Relaxed structures from a DFT study of the reaction SiH2Cl* → SiH2* + Cl* (decomposition of an adsorbed fragment; the group's Cl moves to a surface Ge atom that is three or more bonds from its site, and its Si atom bonds to a surface Ge atom that is two bonds from its site) at the two atoms of one dimer (Ge-SiH2Cl and Ge-Cl) on otherwise clean Ge(001)-2×1

They can include metastable forms and reference structures, such as a clean host or a free molecule. Learned potentials proposed many of the starting structures, and made any amorphous part.

A slab (Cl2Ge112H34Si), relaxed in r2SCAN+rVV10 with the first 64 atoms held:
149
Lattice="16.001 0 0 0 16.001 0 0 0 25" pbc="T T F"
H 2 0.829 6
H 6 0.829 6
H 10.001 0.829 6
H 14.001 0.829 6
H 2 3.171 6
H 6 3.171 6
H 10.001 3.171 6
H 14.001 3.171 6
H 2 4.829 6
H 6 4.829 6
H 10.001 4.829 6
H 14.001 4.829 6
H 2 7.171 6
H 6 7.171 6
H 10.001 7.171 6
H 14.001 7.171 6
H 2 8.83 6
H 6 8.83 6
H 10.001 8.83 6
H 14.001 8.83 6
H 2 11.172 6
H 6 11.172 6
H 10.001 11.172 6
H 14.001 11.172 6
H 2 12.83 6
H 6 12.83 6
H 10.001 12.83 6
H 14.001 12.83 6
H 2 15.172 6
H 6 15.172 6
H 10.001 15.172 6
H 14.001 15.172 6
Ge 2 2 7
Ge 6 2 7
Ge 10.001 2 7
Ge 14.001 2 7
Ge 2 6 7
Ge 6 6 7
Ge 10.001 6 7
Ge 14.001 6 7
Ge 2 10.001 7
Ge 6 10.001 7
Ge 10.001 10.001 7
Ge 14.001 10.001 7
Ge 2 14.001 7
Ge 6 14.001 7
Ge 10.001 14.001 7
Ge 14.001 14.001 7
Ge 0 2 8.414
Ge 4 2 8.414
Ge 8.001 2 8.414
Ge 12.001 2 8.414
Ge 0 6 8.414
Ge 4 6 8.414
Ge 8.001 6 8.414
Ge 12.001 6 8.414
Ge 0 10.001 8.414
Ge 4 10.001 8.414
Ge 8.001 10.001 8.414
Ge 12.001 10.001 8.414
Ge 0 14.001 8.414
Ge 4 14.001 8.414
Ge 8.001 14.001 8.414
Ge 12.001 14.001 8.414
Ge 4.014 0 9.828
Ge 7.94 0.001 9.828
Ge 12.007 0.001 9.831
Ge 15.936 0 9.825
Ge 4.056 3.997 9.82
Ge 7.986 3.997 9.818
Ge 12.065 3.996 9.821
Ge 15.987 4 9.825
Ge 4.011 8.001 9.824
Ge 7.954 8.001 9.823
Ge 12.025 8.003 9.82
Ge 15.939 8.001 9.827
Ge 4.056 12.002 9.822
Ge 7.985 12.004 9.82
Ge 12.059 12.001 9.826
Ge 15.984 12.001 9.825
Ge 1.966 0.001 11.146
Ge 2.03 4.002 11.147
Ge 10.029 3.995 11.132
Ge 9.988 8.007 11.143
Ge 2.028 12.001 11.146
Ge 10.023 12.005 11.144
Ge 9.963 0.008 11.166
Ge 1.969 8 11.15
Ge 5.974 0 11.336
Ge 13.968 0.001 11.332
Ge 6.025 3.986 11.316
Ge 14.031 4.001 11.33
Ge 5.979 8 11.314
Ge 13.974 8 11.338
Ge 6.026 12.008 11.32
Ge 14.028 11.998 11.332
Ge 1.998 2.002 12.534
Ge 2.003 6 12.542
Ge 10.059 5.991 12.492
Ge 1.998 10.002 12.537
Ge 10.037 10.011 12.52
Ge 1.998 14.002 12.536
Ge 10.005 13.998 12.546
Ge 10 2.017 12.553
Ge 6.001 2.001 12.801
Ge 13.997 2.001 12.794
Ge 5.978 5.992 12.757
Ge 13.996 5.994 12.797
Ge 5.976 10.003 12.77
Ge 13.992 10.005 12.802
Ge 5.999 13.999 12.796
Ge 13.999 14 12.791
Ge 8.107 6.011 14.003
Ge 0.086 1.871 14.13
Ge 3.91 2.129 14.129
Ge 11.916 2.143 14.144
Ge 3.918 5.867 14.137
Ge 11.899 5.863 14.113
Ge 0.085 6.127 14.131
Ge 0.084 9.868 14.132
Ge 8.085 9.983 14.067
Ge 3.907 10.129 14.134
Ge 11.892 10.127 14.122
Ge 3.911 13.87 14.132
Ge 11.918 13.872 14.142
Ge 0.086 14.126 14.13
Ge 8.087 14.137 14.139
Ge 8.085 1.872 14.154
Ge 3.01 -0.001 14.916
Ge 11.015 0.007 14.914
Ge 0.987 3.999 14.919
Ge 3.014 7.996 14.917
Ge 0.983 11.996 14.92
Ge 9.031 3.971 14.977
Ge 9.044 12.047 14.952
Ge 11.309 7.991 15.21
Ge 8.803 7.978 15.29
Ge 8.628 -0.001 15.748
Ge 0.622 7.996 15.748
Ge 3.377 12.002 15.747
Ge 0.62 15.999 15.74
Ge 3.382 3.995 15.751
Ge 11.434 4.02 15.778
Ge 11.43 11.991 15.763
Cl 11.932 7.983 17.32
H 6.422 7.898 17.431
Si 7.887 7.664 17.453
Cl 8.182 5.674 17.953
H 8.518 8.491 18.505

A slab (Cl2Ge112H34Si), relaxed in r2SCAN+rVV10 with the first 64 atoms held:
149
Lattice="16.001 0 0 0 16.001 0 0 0 25" pbc="T T F"
H 2 0.829 6
H 6 0.829 6
H 10.001 0.829 6
H 14.001 0.829 6
H 2 3.171 6
H 6 3.171 6
H 10.001 3.171 6
H 14.001 3.171 6
H 2 4.829 6
H 6 4.829 6
H 10.001 4.829 6
H 14.001 4.829 6
H 2 7.171 6
H 6 7.171 6
H 10.001 7.171 6
H 14.001 7.171 6
H 2 8.83 6
H 6 8.83 6
H 10.001 8.83 6
H 14.001 8.83 6
H 2 11.172 6
H 6 11.172 6
H 10.001 11.172 6
H 14.001 11.172 6
H 2 12.83 6
H 6 12.83 6
H 10.001 12.83 6
H 14.001 12.83 6
H 2 15.172 6
H 6 15.172 6
H 10.001 15.172 6
H 14.001 15.172 6
Ge 2 2 7
Ge 6 2 7
Ge 10.001 2 7
Ge 14.001 2 7
Ge 2 6 7
Ge 6 6 7
Ge 10.001 6 7
Ge 14.001 6 7
Ge 2 10.001 7
Ge 6 10.001 7
Ge 10.001 10.001 7
Ge 14.001 10.001 7
Ge 2 14.001 7
Ge 6 14.001 7
Ge 10.001 14.001 7
Ge 14.001 14.001 7
Ge 0 2 8.414
Ge 4 2 8.414
Ge 8.001 2 8.414
Ge 12.001 2 8.414
Ge 0 6 8.414
Ge 4 6 8.414
Ge 8.001 6 8.414
Ge 12.001 6 8.414
Ge 0 10.001 8.414
Ge 4 10.001 8.414
Ge 8.001 10.001 8.414
Ge 12.001 10.001 8.414
Ge 0 14.001 8.414
Ge 4 14.001 8.414
Ge 8.001 14.001 8.414
Ge 12.001 14.001 8.414
Ge 4.063 0 9.822
Ge 7.99 0 9.828
Ge 12.064 -0.001 9.825
Ge 15.987 0 9.827
Ge 4.018 4.001 9.826
Ge 7.941 4 9.826
Ge 12.012 3.998 9.822
Ge 15.944 3.999 9.821
Ge 4.064 8 9.826
Ge 7.978 8 9.822
Ge 12.047 7.999 9.822
Ge 15.99 8.001 9.826
Ge 4.017 12.001 9.824
Ge 7.94 12.002 9.823
Ge 12.017 12.004 9.819
Ge 15.945 12.003 9.82
Ge 2.033 0.001 11.145
Ge 1.971 4.001 11.145
Ge 9.974 4.004 11.148
Ge 2.033 8.001 11.149
Ge 10.017 7.996 11.145
Ge 1.972 12 11.145
Ge 9.977 12.001 11.137
Ge 10.037 15.999 11.153
Ge 6.029 -0.001 11.328
Ge 14.028 0.001 11.334
Ge 5.974 4.006 11.334
Ge 13.974 3.992 11.319
Ge 6.027 7.999 11.337
Ge 14.019 8 11.316
Ge 5.972 11.996 11.331
Ge 13.975 12.012 11.317
Ge 1.999 2.001 12.535
Ge 9.998 2.002 12.539
Ge 1.998 5.999 12.537
Ge 9.953 5.997 12.527
Ge 2 10.002 12.539
Ge 9.963 10.006 12.505
Ge 2 14.001 12.532
Ge 9.994 13.993 12.539
Ge 5.994 1.999 12.785
Ge 14 2.003 12.795
Ge 6.011 5.999 12.807
Ge 14.02 5.996 12.769
Ge 6.008 10.003 12.797
Ge 14.023 10.006 12.763
Ge 5.995 14 12.788
Ge 14.001 14.001 12.796
Ge 11.91 10.008 14.049
Ge 3.912 1.874 14.13
Ge 11.913 1.859 14.138
Ge 0.087 2.129 14.13
Ge 8.078 2.127 14.125
Ge 0.087 5.865 14.135
Ge 8.104 5.902 14.143
Ge 11.909 5.997 14.065
Ge 3.914 6.134 14.131
Ge 3.918 9.87 14.13
Ge 0.087 10.131 14.133
Ge 8.112 10.098 14.104
Ge 0.089 13.869 14.13
Ge 8.077 13.872 14.131
Ge 3.91 14.13 14.129
Ge 11.913 14.149 14.137
Ge 8.979 0.001 14.913
Ge 3.012 4.005 14.918
Ge 0.981 7.998 14.919
Ge 3.013 11.998 14.916
Ge 10.946 12.062 14.941
Ge 0.988 15.999 14.915
Ge 10.939 3.941 14.95
Ge 8.634 8.012 15.31
Ge 11.137 8.008 15.257
Ge 3.377 0.001 15.743
Ge 3.371 8.002 15.747
Ge 0.62 12.001 15.749
Ge 8.562 11.981 15.733
Ge 11.369 0.003 15.751
Ge 0.62 3.996 15.75
Ge 8.557 4 15.755
Cl 11.94 8.035 17.3
Si 8.044 8.215 17.604
H 6.59 8.494 17.721
H 8.81 9.31 18.241
Cl 8.436 6.468 18.624

A slab (Cl2Ge112H34Si), relaxed in r2SCAN+rVV10 with the first 64 atoms held:
149
Lattice="16.001 0 0 0 16.001 0 0 0 25" pbc="T T F"
H 2 0.829 6
H 6 0.829 6
H 10.001 0.829 6
H 14.001 0.829 6
H 2 3.171 6
H 6 3.171 6
H 10.001 3.171 6
H 14.001 3.171 6
H 2 4.829 6
H 6 4.829 6
H 10.001 4.829 6
H 14.001 4.829 6
H 2 7.171 6
H 6 7.171 6
H 10.001 7.171 6
H 14.001 7.171 6
H 2 8.83 6
H 6 8.83 6
H 10.001 8.83 6
H 14.001 8.83 6
H 2 11.172 6
H 6 11.172 6
H 10.001 11.172 6
H 14.001 11.172 6
H 2 12.83 6
H 6 12.83 6
H 10.001 12.83 6
H 14.001 12.83 6
H 2 15.172 6
H 6 15.172 6
H 10.001 15.172 6
H 14.001 15.172 6
Ge 2 2 7
Ge 6 2 7
Ge 10.001 2 7
Ge 14.001 2 7
Ge 2 6 7
Ge 6 6 7
Ge 10.001 6 7
Ge 14.001 6 7
Ge 2 10.001 7
Ge 6 10.001 7
Ge 10.001 10.001 7
Ge 14.001 10.001 7
Ge 2 14.001 7
Ge 6 14.001 7
Ge 10.001 14.001 7
Ge 14.001 14.001 7
Ge 0 2 8.414
Ge 4 2 8.414
Ge 8.001 2 8.414
Ge 12.001 2 8.414
Ge 0 6 8.414
Ge 4 6 8.414
Ge 8.001 6 8.414
Ge 12.001 6 8.414
Ge 0 10.001 8.414
Ge 4 10.001 8.414
Ge 8.001 10.001 8.414
Ge 12.001 10.001 8.414
Ge 0 14.001 8.414
Ge 4 14.001 8.414
Ge 8.001 14.001 8.414
Ge 12.001 14.001 8.414
Ge 4.014 0 9.828
Ge 7.939 0.001 9.828
Ge 12.007 0.001 9.832
Ge 15.935 0 9.824
Ge 4.057 3.997 9.819
Ge 7.987 3.997 9.818
Ge 12.067 3.996 9.82
Ge 15.987 4 9.825
Ge 4.011 8.001 9.824
Ge 7.953 8.001 9.823
Ge 12.026 8.003 9.82
Ge 15.938 8.001 9.826
Ge 4.057 12.002 9.822
Ge 7.986 12.004 9.82
Ge 12.06 12.001 9.825
Ge 15.984 12.001 9.825
Ge 1.966 0.001 11.144
Ge 2.031 4.002 11.146
Ge 10.03 3.995 11.13
Ge 1.968 8 11.149
Ge 9.988 8.007 11.141
Ge 2.029 12.002 11.146
Ge 10.023 12.003 11.144
Ge 9.962 0.008 11.165
Ge 5.974 0.001 11.336
Ge 13.969 0 11.332
Ge 6.026 3.986 11.315
Ge 14.033 4 11.33
Ge 5.979 8 11.314
Ge 13.974 8 11.338
Ge 6.027 12.008 11.321
Ge 14.028 11.997 11.332
Ge 1.999 2.001 12.533
Ge 2.003 6 12.541
Ge 10.062 5.991 12.49
Ge 1.997 10.003 12.536
Ge 10.037 10.009 12.521
Ge 2 14.003 12.536
Ge 10.007 13.997 12.545
Ge 10.002 2.018 12.554
Ge 6.002 2.002 12.801
Ge 14 2.001 12.793
Ge 5.978 5.992 12.755
Ge 13.997 5.994 12.796
Ge 5.977 10.003 12.771
Ge 13.992 10.004 12.802
Ge 5.999 13.999 12.795
Ge 14.002 13.999 12.791
Ge 8.109 6.013 13.997
Ge 0.087 1.87 14.13
Ge 3.91 2.128 14.129
Ge 11.921 2.144 14.143
Ge 3.919 5.865 14.137
Ge 11.901 5.863 14.111
Ge 0.085 6.127 14.131
Ge 0.084 9.867 14.133
Ge 8.085 9.984 14.07
Ge 3.908 10.129 14.133
Ge 11.894 10.126 14.123
Ge 3.912 13.869 14.132
Ge 11.921 13.872 14.142
Ge 0.087 14.127 14.13
Ge 8.087 14.14 14.139
Ge 8.086 1.873 14.154
Ge 11.019 0.008 14.913
Ge 0.987 3.999 14.92
Ge 3.015 7.995 14.916
Ge 0.983 11.996 14.919
Ge 3.011 15.999 14.916
Ge 9.031 3.975 14.978
Ge 9.045 12.051 14.953
Ge 11.31 7.989 15.209
Ge 8.803 7.976 15.29
Ge 8.632 0.001 15.748
Ge 0.624 7.996 15.748
Ge 3.377 12.001 15.748
Ge 0.621 15.999 15.743
Ge 3.382 3.994 15.751
Ge 11.436 4.019 15.779
Ge 11.431 11.991 15.764
Cl 11.929 7.978 17.321
Si 7.917 7.624 17.461
H 6.448 7.836 17.47
Cl 8.245 5.629 17.927
H 8.555 8.438 18.52

A slab (Cl2Ge112H34Si), relaxed in r2SCAN+rVV10 with the first 64 atoms held:
149
Lattice="16.001 0 0 0 16.001 0 0 0 25" pbc="T T F"
H 2 0.829 6
H 6 0.829 6
H 10.001 0.829 6
H 14.001 0.829 6
H 2 3.171 6
H 6 3.171 6
H 10.001 3.171 6
H 14.001 3.171 6
H 2 4.829 6
H 6 4.829 6
H 10.001 4.829 6
H 14.001 4.829 6
H 2 7.171 6
H 6 7.171 6
H 10.001 7.171 6
H 14.001 7.171 6
H 2 8.83 6
H 6 8.83 6
H 10.001 8.83 6
H 14.001 8.83 6
H 2 11.172 6
H 6 11.172 6
H 10.001 11.172 6
H 14.001 11.172 6
H 2 12.83 6
H 6 12.83 6
H 10.001 12.83 6
H 14.001 12.83 6
H 2 15.172 6
H 6 15.172 6
H 10.001 15.172 6
H 14.001 15.172 6
Ge 2 2 7
Ge 6 2 7
Ge 10.001 2 7
Ge 14.001 2 7
Ge 2 6 7
Ge 6 6 7
Ge 10.001 6 7
Ge 14.001 6 7
Ge 2 10.001 7
Ge 6 10.001 7
Ge 10.001 10.001 7
Ge 14.001 10.001 7
Ge 2 14.001 7
Ge 6 14.001 7
Ge 10.001 14.001 7
Ge 14.001 14.001 7
Ge 0 2 8.414
Ge 4 2 8.414
Ge 8.001 2 8.414
Ge 12.001 2 8.414
Ge 0 6 8.414
Ge 4 6 8.414
Ge 8.001 6 8.414
Ge 12.001 6 8.414
Ge 0 10.001 8.414
Ge 4 10.001 8.414
Ge 8.001 10.001 8.414
Ge 12.001 10.001 8.414
Ge 0 14.001 8.414
Ge 4 14.001 8.414
Ge 8.001 14.001 8.414
Ge 12.001 14.001 8.414
Ge 4.014 0 9.828
Ge 7.939 0.001 9.828
Ge 12.007 0.001 9.832
Ge 15.935 0 9.824
Ge 4.058 3.997 9.819
Ge 7.987 3.996 9.818
Ge 12.067 3.996 9.82
Ge 15.987 4 9.824
Ge 4.011 8.001 9.824
Ge 7.954 8.001 9.823
Ge 12.026 8.004 9.819
Ge 15.937 8.001 9.826
Ge 4.058 12.002 9.822
Ge 7.986 12.004 9.821
Ge 12.06 12.001 9.826
Ge 15.984 12.001 9.825
Ge 1.966 0 11.144
Ge 2.032 4.001 11.145
Ge 10.031 3.995 11.13
Ge 1.968 7.999 11.148
Ge 9.989 8.007 11.14
Ge 2.029 12.001 11.145
Ge 10.023 12.002 11.145
Ge 9.962 0.009 11.166
Ge 5.974 0.001 11.336
Ge 13.969 0.001 11.333
Ge 6.026 3.986 11.315
Ge 14.033 4.001 11.33
Ge 5.979 8 11.314
Ge 13.974 8 11.337
Ge 6.027 12.008 11.321
Ge 14.028 11.998 11.333
Ge 2 2.001 12.533
Ge 2.003 5.999 12.54
Ge 10.063 5.992 12.487
Ge 1.997 10.001 12.536
Ge 10.036 10.008 12.523
Ge 2 14.001 12.535
Ge 10.007 13.997 12.544
Ge 10 2.019 12.555
Ge 6.003 2.002 12.802
Ge 14 2.001 12.793
Ge 5.979 5.992 12.755
Ge 13.997 5.994 12.795
Ge 5.977 10.002 12.771
Ge 13.992 10.005 12.801
Ge 6 13.999 12.796
Ge 14.003 14 12.791
Ge 8.112 6.012 13.992
Ge 0.088 1.87 14.129
Ge 3.911 2.13 14.129
Ge 11.92 2.146 14.143
Ge 3.92 5.868 14.136
Ge 11.9 5.862 14.109
Ge 0.085 6.128 14.13
Ge 0.083 9.867 14.132
Ge 8.084 9.982 14.073
Ge 3.908 10.131 14.133
Ge 11.893 10.124 14.123
Ge 3.912 13.871 14.131
Ge 11.921 13.873 14.14
Ge 0.087 14.128 14.13
Ge 8.087 14.14 14.138
Ge 8.086 1.873 14.157
Ge 3.012 0 14.915
Ge 11.021 0.009 14.914
Ge 0.988 4 14.918
Ge 3.015 7.998 14.916
Ge 0.985 11.997 14.917
Ge 9.031 3.977 14.98
Ge 9.045 12.05 14.952
Ge 11.31 7.987 15.209
Ge 8.802 7.972 15.292
Ge 0.623 -0.001 15.743
Ge 8.633 -0.001 15.748
Ge 0.623 7.996 15.748
Ge 3.377 12.003 15.748
Ge 3.383 3.997 15.75
Ge 11.437 4.021 15.779
Ge 11.43 11.992 15.762
Cl 11.931 7.973 17.32
Si 7.917 7.6 17.461
H 6.451 7.829 17.478
Cl 8.222 5.592 17.899
H 8.568 8.385 18.532

A slab (Cl2Ge112H36Si), relaxed in r2SCAN+rVV10 with the first 64 atoms held:
151
Lattice="16.001 0 0 0 16.001 0 0 0 25" pbc="T T F"
H 2 0.829 6
H 6 0.829 6
H 10.001 0.829 6
H 14.001 0.829 6
H 2 3.171 6
H 6 3.171 6
H 10.001 3.171 6
H 14.001 3.171 6
H 2 4.829 6
H 6 4.829 6
H 10.001 4.829 6
H 14.001 4.829 6
H 2 7.171 6
H 6 7.171 6
H 10.001 7.171 6
H 14.001 7.171 6
H 2 8.83 6
H 6 8.83 6
H 10.001 8.83 6
H 14.001 8.83 6
H 2 11.172 6
H 6 11.172 6
H 10.001 11.172 6
H 14.001 11.172 6
H 2 12.83 6
H 6 12.83 6
H 10.001 12.83 6
H 14.001 12.83 6
H 2 15.172 6
H 6 15.172 6
H 10.001 15.172 6
H 14.001 15.172 6
Ge 2 2 7
Ge 6 2 7
Ge 10.001 2 7
Ge 14.001 2 7
Ge 2 6 7
Ge 6 6 7
Ge 10.001 6 7
Ge 14.001 6 7
Ge 2 10.001 7
Ge 6 10.001 7
Ge 10.001 10.001 7
Ge 14.001 10.001 7
Ge 2 14.001 7
Ge 6 14.001 7
Ge 10.001 14.001 7
Ge 14.001 14.001 7
Ge 0 2 8.414
Ge 4 2 8.414
Ge 8.001 2 8.414
Ge 12.001 2 8.414
Ge 0 6 8.414
Ge 4 6 8.414
Ge 8.001 6 8.414
Ge 12.001 6 8.414
Ge 0 10.001 8.414
Ge 4 10.001 8.414
Ge 8.001 10.001 8.414
Ge 12.001 10.001 8.414
Ge 0 14.001 8.414
Ge 4 14.001 8.414
Ge 8.001 14.001 8.414
Ge 12.001 14.001 8.414
Ge 4.019 0.004 9.843
Ge 7.961 0.004 9.835
Ge 12.01 0.006 9.842
Ge 15.934 0 9.83
Ge 4.041 3.991 9.811
Ge 7.973 3.996 9.807
Ge 12.061 3.981 9.807
Ge 15.982 3.993 9.821
Ge 4.023 8.007 9.818
Ge 7.956 8.005 9.818
Ge 12.046 8.018 9.803
Ge 15.967 8.004 9.818
Ge 4.049 11.998 9.829
Ge 7.978 11.997 9.825
Ge 12.025 11.995 9.845
Ge 15.962 12.004 9.83
Ge 2.019 4.002 11.144
Ge 10.02 3.958 11.098
Ge 1.991 7.999 11.15
Ge 10.01 8.043 11.103
Ge 2.009 11.999 11.141
Ge 9.973 0.022 11.197
Ge 9.985 11.981 11.194
Ge 1.963 15.999 11.16
Ge 6.002 0.015 11.347
Ge 6.007 3.989 11.293
Ge 14.023 3.973 11.319
Ge 5.983 8.012 11.313
Ge 14.003 8.017 11.31
Ge 6.029 11.987 11.333
Ge 14.001 12.013 11.347
Ge 13.974 15.997 11.351
Ge 10.124 5.999 12.343
Ge 1.997 2.007 12.543
Ge 2.064 5.993 12.523
Ge 2.026 10.008 12.517
Ge 2.001 13.99 12.546
Ge 9.989 2.035 12.593
Ge 9.987 9.97 12.597
Ge 10.059 14 12.551
Ge 5.982 5.989 12.717
Ge 14.038 5.996 12.727
Ge 6.002 2.025 12.816
Ge 13.973 1.999 12.822
Ge 5.985 9.993 12.819
Ge 13.966 10.003 12.798
Ge 5.984 13.997 12.782
Ge 13.962 14.002 12.835
Ge 8.197 5.995 13.744
Ge 11.935 5.975 13.987
Ge 0.079 1.858 14.143
Ge 3.91 2.141 14.142
Ge 3.931 5.877 14.12
Ge 0.116 6.018 14.066
Ge 0.089 9.975 14.077
Ge 3.881 10.129 14.117
Ge 3.913 13.868 14.146
Ge 8.08 13.995 14.124
Ge 0.077 14.139 14.137
Ge 11.868 1.936 14.16
Ge 8.068 2.137 14.236
Ge 8.051 9.875 14.234
Ge 11.877 10.1 14.161
Ge 11.876 13.999 14.203
Ge 3.018 0.004 14.921
Ge 9.129 0.039 14.992
Ge 1.053 3.945 14.951
Ge 9.13 11.955 15
Ge 1.039 12.051 14.951
Ge 3.329 8.001 15.225
Ge 11.261 7.965 15.237
Ge 11.293 4.034 15.313
Ge 0.824 7.995 15.332
Ge 8.806 4.268 15.372
Ge 8.764 7.739 15.365
Ge 11.495 12.024 15.745
Ge 0.631 15.996 15.748
Ge 11.49 15.99 15.717
Ge 3.443 4.018 15.766
Ge 3.427 11.987 15.767
H 11.832 4.134 16.748
H 0.293 7.984 16.772
H 6.559 5.989 16.917
Si 8.047 5.998 16.937
Cl 12.039 7.808 17.285
Cl 4.034 8.023 17.307
H 8.527 6.008 18.346

A slab (Cl2Ge112H34Si), relaxed in r2SCAN+rVV10 with the first 64 atoms held:
149
Lattice="16.001 0 0 0 16.001 0 0 0 25" pbc="T T F"
H 2 0.829 6
H 6 0.829 6
H 10.001 0.829 6
H 14.001 0.829 6
H 2 3.171 6
H 6 3.171 6
H 10.001 3.171 6
H 14.001 3.171 6
H 2 4.829 6
H 6 4.829 6
H 10.001 4.829 6
H 14.001 4.829 6
H 2 7.171 6
H 6 7.171 6
H 10.001 7.171 6
H 14.001 7.171 6
H 2 8.83 6
H 6 8.83 6
H 10.001 8.83 6
H 14.001 8.83 6
H 2 11.172 6
H 6 11.172 6
H 10.001 11.172 6
H 14.001 11.172 6
H 2 12.83 6
H 6 12.83 6
H 10.001 12.83 6
H 14.001 12.83 6
H 2 15.172 6
H 6 15.172 6
H 10.001 15.172 6
H 14.001 15.172 6
Ge 2 2 7
Ge 6 2 7
Ge 10.001 2 7
Ge 14.001 2 7
Ge 2 6 7
Ge 6 6 7
Ge 10.001 6 7
Ge 14.001 6 7
Ge 2 10.001 7
Ge 6 10.001 7
Ge 10.001 10.001 7
Ge 14.001 10.001 7
Ge 2 14.001 7
Ge 6 14.001 7
Ge 10.001 14.001 7
Ge 14.001 14.001 7
Ge 0 2 8.414
Ge 4 2 8.414
Ge 8.001 2 8.414
Ge 12.001 2 8.414
Ge 0 6 8.414
Ge 4 6 8.414
Ge 8.001 6 8.414
Ge 12.001 6 8.414
Ge 0 10.001 8.414
Ge 4 10.001 8.414
Ge 8.001 10.001 8.414
Ge 12.001 10.001 8.414
Ge 0 14.001 8.414
Ge 4 14.001 8.414
Ge 8.001 14.001 8.414
Ge 12.001 14.001 8.414
Ge 4.021 0.004 9.841
Ge 7.962 0.006 9.837
Ge 12.009 0.007 9.843
Ge 15.935 0 9.828
Ge 4.038 3.993 9.813
Ge 7.972 3.995 9.808
Ge 12.06 3.98 9.809
Ge 15.983 3.994 9.823
Ge 4.02 8.008 9.818
Ge 7.954 8.005 9.818
Ge 12.046 8.018 9.802
Ge 15.966 8.004 9.819
Ge 4.048 11.997 9.83
Ge 7.977 11.998 9.822
Ge 12.026 11.995 9.843
Ge 15.964 12.003 9.83
Ge 2.018 4.005 11.15
Ge 10.019 3.957 11.102
Ge 10.01 8.045 11.101
Ge 2.008 11.999 11.147
Ge 9.976 0.024 11.204
Ge 1.989 8 11.154
Ge 9.985 11.98 11.188
Ge 1.965 15.999 11.155
Ge 6.001 0.013 11.348
Ge 6.006 3.987 11.293
Ge 14.023 3.972 11.319
Ge 5.98 8.014 11.313
Ge 14.001 8.017 11.309
Ge 6.03 11.989 11.331
Ge 14.001 12.013 11.344
Ge 13.974 15.993 11.348
Ge 10.119 5.999 12.341
Ge 1.995 2.005 12.54
Ge 2.074 6.002 12.537
Ge 2.035 10.002 12.53
Ge 1.998 13.995 12.545
Ge 10.056 13.997 12.548
Ge 9.98 2.045 12.616
Ge 9.987 9.972 12.593
Ge 5.982 5.989 12.713
Ge 14.036 5.997 12.725
Ge 5.998 2.023 12.818
Ge 13.982 1.995 12.819
Ge 5.989 9.997 12.817
Ge 13.961 10.003 12.795
Ge 5.983 13.997 12.782
Ge 13.962 14 12.832
Ge 8.192 6.006 13.742
Ge 11.938 5.96 13.989
Ge 0.082 1.857 14.141
Ge 3.905 2.142 14.139
Ge 3.945 5.872 14.128
Ge 0.104 6.031 14.075
Ge 0.076 9.965 14.086
Ge 3.894 10.135 14.123
Ge 3.911 13.867 14.146
Ge 8.08 14 14.121
Ge 0.074 14.139 14.135
Ge 11.887 1.918 14.167
Ge 8.055 9.88 14.23
Ge 11.875 10.097 14.157
Ge 11.874 13.994 14.197
Ge 8.05 2.146 14.261
Ge 3.015 0.004 14.919
Ge 1.043 3.952 14.94
Ge 1.029 12.046 14.941
Ge 9.126 0.048 14.984
Ge 9.134 11.96 14.998
Ge 3.357 8.003 15.225
Ge 11.264 7.959 15.228
Ge 11.31 4.022 15.342
Ge 8.808 4.28 15.375
Ge 8.766 7.746 15.364
Ge 0.823 7.997 15.371
Ge 11.499 12.021 15.744
Ge 0.627 15.996 15.749
Ge 11.486 15.976 15.715
Ge 3.432 4.014 15.766
Ge 3.417 11.991 15.769
H 6.552 6.003 16.909
Si 8.041 6.011 16.936
Cl 12.044 7.81 17.275
Cl 4.099 8.031 17.294
H 8.514 6.028 18.346
